Relaxed structures: Fm-3m Au(100) on Fm-3m MgSe(100)

9 cells of Au(100) on 5 of MgSe(100), with [01-1] along [01-3]; the film is strained by −1.2% and −1.2% in the plane and +1.8% along its normal. The learned potential PET-MAD placed the film on the substrate, for up to three pairs of terminations. DFT then relaxed up to 6 Å on each side of the interface, with the rest of the substrate held and the rest of the film rigid, and the same atoms of each slab alone.

The interface (Au54Mg35Se35), relaxed in r2SCAN+rVV10:
124
Lattice="3.8544 7.7089 0 -7.7089 3.8544 0 0 0 43.2" pbc="T T F"
Se -1.921 1.92 6.84
Se -5.775 5.774 6.84
Se -1.921 5.774 6.84
Se 1.933 5.774 6.84
Se -1.921 9.629 6.84
Mg -3.849 3.851 7.054
Mg 0.005 3.851 7.054
Mg -3.849 7.705 7.054
Mg 0.005 7.705 7.054
Mg -3.849 11.56 7.054
Mg -1.926 1.928 9.577
Mg -5.781 5.783 9.577
Mg -1.926 5.783 9.577
Mg 1.928 5.783 9.577
Mg -1.926 9.637 9.577
Se -3.856 3.852 9.684
Se -0.002 3.852 9.684
Se -3.856 7.706 9.684
Se -0.002 7.706 9.684
Se 3.853 7.706 9.684
Mg 0 0 12.372
Se -1.927 1.927 12.372
Mg -3.854 3.854 12.372
Mg 0 3.854 12.372
Se -5.782 5.782 12.372
Se -1.927 5.782 12.372
Se 1.927 5.782 12.372
Mg -3.854 7.709 12.372
Mg 0 7.709 12.372
Se -1.927 9.636 12.372
Se 0 0 15.097
Mg -1.927 1.927 15.097
Se -3.854 3.854 15.097
Se 0 3.854 15.097
Mg -5.782 5.782 15.097
Mg -1.927 5.782 15.097
Mg 1.927 5.782 15.097
Se -3.854 7.709 15.097
Se 0 7.709 15.097
Mg -1.927 9.636 15.097
Mg 0 0 17.823
Se -1.927 1.927 17.823
Mg -3.854 3.854 17.823
Mg 0 3.854 17.823
Se -5.782 5.782 17.823
Se -1.927 5.782 17.823
Se 1.927 5.782 17.823
Mg -3.854 7.709 17.823
Mg 0 7.709 17.823
Se -1.927 9.636 17.823
Mg -1.92 1.911 20.524
Se 0.003 3.855 20.547
Mg -5.762 5.786 20.525
Mg -1.943 5.776 20.521
Mg 1.924 5.801 20.522
Mg -1.928 9.635 20.538
Se -3.842 3.844 20.566
Se -7.698 3.868 20.567
Se -3.866 7.717 20.564
Se -0.007 7.698 20.563
Mg -0.001 3.855 23.231
Se -1.926 9.635 23.235
Se -1.924 1.926 23.282
Mg -3.865 3.863 23.323
Se -5.774 5.787 23.285
Se -1.927 5.781 23.272
Se 1.925 5.787 23.276
Mg -3.838 7.708 23.322
Mg 0.007 7.721 23.317
Mg -3.856 11.55 23.329
Au -1.184 1.322 25.851
Au -3.826 2.623 25.946
Au -6.38 3.866 25.938
Au -2.515 5.138 25.854
Au -5.086 6.511 25.851
Au 1.294 6.461 25.852
Au -1.215 7.775 25.946
Au -3.774 9.02 25.938
Au 0.05 3.892 25.999
Au -4.429 4.558 27.946
Au -3.172 7.087 27.945
Au 3.247 7.119 27.942
Au 0.718 8.377 27.948
Au 0.698 1.957 27.988
Au -1.882 3.251 27.991
Au 1.991 4.539 27.988
Au -0.59 5.831 27.991
Au -1.873 9.677 28.037
Au -1.238 1.323 30.053
Au -3.794 2.605 30.063
Au -6.365 3.901 30.061
Au 0.055 3.895 30.072
Au -2.517 5.188 30.053
Au -5.084 6.457 30.052
Au 1.348 6.465 30.052
Au -1.236 7.744 30.062
Au -3.805 9.039 30.061
Au 0.696 1.967 32.148
Au -1.874 3.251 32.148
Au -4.443 4.536 32.148
Au 1.981 4.536 32.148
Au -0.589 5.821 32.148
Au -3.158 7.106 32.148
Au 3.266 7.106 32.148
Au 0.696 8.391 32.148
Au -1.874 9.675 32.148
Au -1.237 1.315 34.256
Au -3.807 2.6 34.256
Au -6.376 3.885 34.256
Au 0.048 3.885 34.256
Au -2.522 5.17 34.256
Au -5.091 6.454 34.256
Au 1.333 6.454 34.256
Au -1.237 7.739 34.256
Au -3.807 9.024 34.256
Au 0.692 1.958 36.344
Au -1.878 3.243 36.344
Au -4.447 4.527 36.344
Au 1.976 4.527 36.344
Au -0.593 5.812 36.344
Au -3.163 7.097 36.344
Au 3.261 7.097 36.344
Au 0.692 8.382 36.344
Au -1.878 9.667 36.344

The strained slab of Fm-3m Au(100) alone (Au54), relaxed in r2SCAN+rVV10:
54
Lattice="3.8544 7.7089 0 -7.7089 3.8544 0 0 0 24" pbc="T T F"
Au -1.223 1.331 6.856
Au -3.793 2.615 6.856
Au -6.362 3.901 6.856
Au 0.061 3.901 6.856
Au -2.509 5.185 6.856
Au -5.078 6.471 6.856
Au 1.346 6.47 6.856
Au -1.224 7.755 6.856
Au -3.793 9.04 6.856
Au 0.703 1.974 8.891
Au -1.867 3.258 8.892
Au -4.436 4.543 8.891
Au 1.987 4.544 8.891
Au -0.582 5.828 8.891
Au -3.152 7.113 8.891
Au 3.273 7.113 8.891
Au 0.703 8.398 8.891
Au -1.867 9.683 8.892
Au -1.225 1.332 10.961
Au -3.795 2.617 10.961
Au -6.364 3.902 10.961
Au 0.059 3.902 10.961
Au -2.51 5.187 10.961
Au -5.08 6.471 10.961
Au 1.344 6.471 10.961
Au -1.225 7.756 10.961
Au -3.795 9.041 10.961
Au 0.701 1.974 13.049
Au -1.869 3.259 13.049
Au -4.439 4.544 13.049
Au 1.985 4.544 13.049
Au -0.584 5.829 13.049
Au -3.154 7.113 13.049
Au 3.27 7.113 13.049
Au 0.701 8.398 13.049
Au -1.869 9.683 13.049
Au -1.232 1.323 15.157
Au -3.802 2.607 15.157
Au -6.372 3.892 15.157
Au 0.052 3.892 15.157
Au -2.517 5.177 15.157
Au -5.087 6.462 15.157
Au 1.337 6.462 15.157
Au -1.232 7.747 15.157
Au -3.802 9.032 15.157
Au 0.696 1.965 17.245
Au -1.873 3.25 17.245
Au -4.443 4.535 17.245
Au 1.981 4.535 17.245
Au -0.589 5.82 17.245
Au -3.158 7.105 17.245
Au 3.266 7.105 17.245
Au 0.696 8.39 17.245
Au -1.873 9.674 17.245
